Relaxed structures from a DFT study of CH3N adsorbed on Co(0001)

They can include metastable forms and reference structures, such as a clean host or a free molecule. Learned potentials proposed many of the starting structures, and made any amorphous part.

A slab (CCo64H3N, net moment 103.2 μB), relaxed in rev-vdW-DF2 with the first 32 atoms held:
69
Lattice="9.913 0 0 -4.9565 8.5849 0 0 0 22.5" pbc="T T F"
Co 0 1.431 6
Co 2.478 1.431 6
Co 4.957 1.431 6
Co 7.435 1.431 6
Co -1.239 3.577 6
Co 1.239 3.577 6
Co 3.717 3.577 6
Co 6.196 3.577 6
Co -2.478 5.723 6
Co 0 5.723 6
Co 2.478 5.723 6
Co 4.957 5.723 6
Co -3.717 7.87 6
Co -1.239 7.87 6
Co 1.239 7.87 6
Co 3.717 7.87 6
Co 1.239 0.715 8.001
Co 3.717 0.715 8.001
Co 6.196 0.715 8.001
Co 8.674 0.715 8.001
Co 0 2.862 8.001
Co 2.478 2.862 8.001
Co 4.957 2.862 8.001
Co 7.435 2.862 8.001
Co -1.239 5.008 8.001
Co 1.239 5.008 8.001
Co 3.717 5.008 8.001
Co 6.196 5.008 8.001
Co -2.478 7.154 8.001
Co 0 7.154 8.001
Co 2.478 7.154 8.001
Co 4.957 7.154 8.001
Co 0.011 1.431 10.044
Co 2.484 1.427 10.033
Co 4.958 1.429 10.044
Co 7.441 1.426 10.037
Co -1.236 3.576 10.04
Co 1.245 3.567 10.045
Co 3.722 3.567 10.044
Co 6.203 3.576 10.038
Co -2.473 5.717 10.038
Co 0.007 5.72 10.037
Co 2.485 5.718 10.036
Co 4.96 5.721 10.037
Co -3.706 7.871 10.044
Co -1.237 7.869 10.044
Co 1.245 7.866 10.036
Co 3.725 7.866 10.036
Co 1.212 0.694 12.043
Co 3.756 0.693 12.045
Co 6.196 0.711 11.977
Co 8.685 0.712 11.976
Co -0.027 2.877 11.975
Co 2.483 2.896 12.044
Co 4.991 2.875 11.973
Co 7.438 2.853 11.982
Co -1.23 5.009 11.982
Co 1.248 5 11.976
Co 3.719 5 11.975
Co 6.194 5.009 11.981
Co -2.473 7.117 11.973
Co 0.004 7.156 11.977
Co 2.484 7.151 11.977
Co 4.964 7.157 11.975
N 2.479 1.43 13.177
C 2.471 1.434 14.636
H 2.476 0.4 15.016
H 1.572 1.946 15.011
H 3.362 1.957 15.017

A slab (CCo64H3N, net moment 103.4 μB), relaxed in rev-vdW-DF2 with the first 32 atoms held:
69
Lattice="9.913 0 0 -4.9565 8.5849 0 0 0 22.5" pbc="T T F"
Co 0 1.431 6
Co 2.478 1.431 6
Co 4.957 1.431 6
Co 7.435 1.431 6
Co -1.239 3.577 6
Co 1.239 3.577 6
Co 3.717 3.577 6
Co 6.196 3.577 6
Co -2.478 5.723 6
Co 0 5.723 6
Co 2.478 5.723 6
Co 4.957 5.723 6
Co -3.717 7.87 6
Co -1.239 7.87 6
Co 1.239 7.87 6
Co 3.717 7.87 6
Co 1.239 0.715 8.001
Co 3.717 0.715 8.001
Co 6.196 0.715 8.001
Co 8.674 0.715 8.001
Co 0 2.862 8.001
Co 2.478 2.862 8.001
Co 4.957 2.862 8.001
Co 7.435 2.862 8.001
Co -1.239 5.008 8.001
Co 1.239 5.008 8.001
Co 3.717 5.008 8.001
Co 6.196 5.008 8.001
Co -2.478 7.154 8.001
Co 0 7.154 8.001
Co 2.478 7.154 8.001
Co 4.957 7.154 8.001
Co 0.003 1.427 10.03
Co 2.487 1.427 10.03
Co 4.963 1.427 10.041
Co 7.44 1.427 10.043
Co -1.234 3.57 10.031
Co 1.246 3.573 10.039
Co 3.725 3.572 10.03
Co 6.203 3.573 10.027
Co 0.009 5.723 10.031
Co 2.483 5.723 10.03
Co -1.232 7.865 10.026
Co 1.245 7.868 10.043
Co 3.723 7.867 10.028
Co -2.473 5.72 10.058
Co 4.965 5.722 10.058
Co -3.712 7.863 10.057
Co 1.243 0.742 11.971
Co 3.715 0.705 11.973
Co 6.2 0.713 11.986
Co 8.684 0.706 11.976
Co 0.004 2.858 11.974
Co 2.486 2.857 11.975
Co 4.964 2.869 11.973
Co 7.437 2.868 11.976
Co -1.207 4.99 11.972
Co 1.245 5.006 11.974
Co 3.697 4.992 11.971
Co -0.004 7.149 11.976
Co 2.491 7.15 11.976
Co 6.201 4.998 12.068
Co -2.466 7.155 12.067
Co 4.954 7.156 12.071
N -3.705 6.432 13.25
C -3.692 6.428 14.707
H -2.795 5.908 15.08
H 5.327 5.912 15.092
H -3.687 7.46 15.089
